Relaxed structures: BaLa4

Films of BaLa4 with (101) faces were cut to different thicknesses. Each has the bulk's composition, and bare surfaces. The in-plane lattice was held at the bulk's, and all atoms relaxed.

BaLa4 (I4/mmm), relaxed in PBEsol:
{"group": "I4/mmm", "cell": {"a": 3.698, "c": 26.936}, "sites": [["Ba", "2a", 0, 0, 0], ["La", "4e", 0, 0, 0.2033], ["La", "4e", 0, 0, 0.3862]]}

The (101) surface of BaLa4 (I4/mmm), 3.7 Å film, relaxed in r2SCAN:
5
Lattice="3.8174 0 0 -1.9087 14.1721 0 0 0 15.8297" pbc="T T F"
La 1.909 7.001 6.515
La 1.909 3.727 7.335
Ba 1.909 13.648 7.915
La 0 9.396 8.495
La 0 6.122 9.315

The (101) surface of BaLa4 (I4/mmm), 3.7 Å film, relaxed in PBEsol:
5
Lattice="3.6976 0 0 -1.8488 13.5947 0 0 0 15.8297" pbc="T T F"
La 1.849 6.755 6.554
La 1.849 3.493 7.379
Ba 1.849 13.092 7.915
La 0 9.095 8.45
La 0 5.834 9.276

The (101) surface of BaLa4 (I4/mmm), 7.3 Å film, relaxed in r2SCAN:
10
Lattice="3.8174 0 0 -1.9087 14.1721 0 0 0 19.4932" pbc="T T F"
La 1.909 3.333 6.581
La 1.909 7.753 7.224
Ba 1.909 13.764 7.644
La 0 5.127 8.823
La 0 10.216 9.394
La 1.909 2.383 10.099
La 1.909 7.472 10.67
Ba 1.909 13.007 11.849
La 0 4.846 12.269
La 0 9.265 12.913

The (101) surface of BaLa4 (I4/mmm), 7.3 Å film, relaxed in PBEsol:
10
Lattice="3.6976 0 0 -1.8488 13.5947 0 0 0 19.4932" pbc="T T F"
La 1.849 3.091 6.655
La 1.849 7.532 7.352
Ba 1.849 13.109 7.671
La 0 4.934 8.773
La 0 9.862 9.469
La 1.849 2.224 10.025
La 1.849 7.152 10.72
Ba 1.849 12.571 11.822
La 0 4.554 12.141
La 0 8.995 12.838

The (101) surface of BaLa4 (I4/mmm), 11.0 Å film, relaxed in r2SCAN (doubtful):
15
Lattice="3.8174 0 0 -1.9087 14.1721 0 0 0 23.1567" pbc="T T F"
La 1.909 3.201 6.68
La 1.909 7.91 7.293
Ba 1.909 13.606 7.335
La 0 5.246 8.814
La 0 10.246 9.407
La 1.909 2.303 9.987
La 1.909 7.601 10.896
Ba 1.909 13.123 11.578
La 0 4.473 12.261
La 0 9.771 13.17
La 1.909 1.828 13.749
La 1.909 6.828 14.343
Ba 1.909 12.64 15.822
La 0 4.164 15.864
La 0 8.873 16.477

The (101) surface of BaLa4 (I4/mmm), 11.0 Å film, relaxed in PBEsol:
15
Lattice="3.6976 0 0 -1.8488 13.5947 0 0 0 23.1567" pbc="T T F"
La 1.849 3.06 6.776
La 1.849 7.58 7.39
Ba 1.849 13.041 7.465
La 0 5.024 8.854
La 0 9.87 9.468
La 1.849 2.159 10.041
La 1.849 7.258 10.934
Ba 1.849 12.589 11.578
La 0 4.324 12.223
La 0 9.424 13.116
La 1.849 1.713 13.689
La 1.849 6.559 14.303
Ba 1.849 12.136 15.691
La 0 4.003 15.767
La 0 8.522 16.381
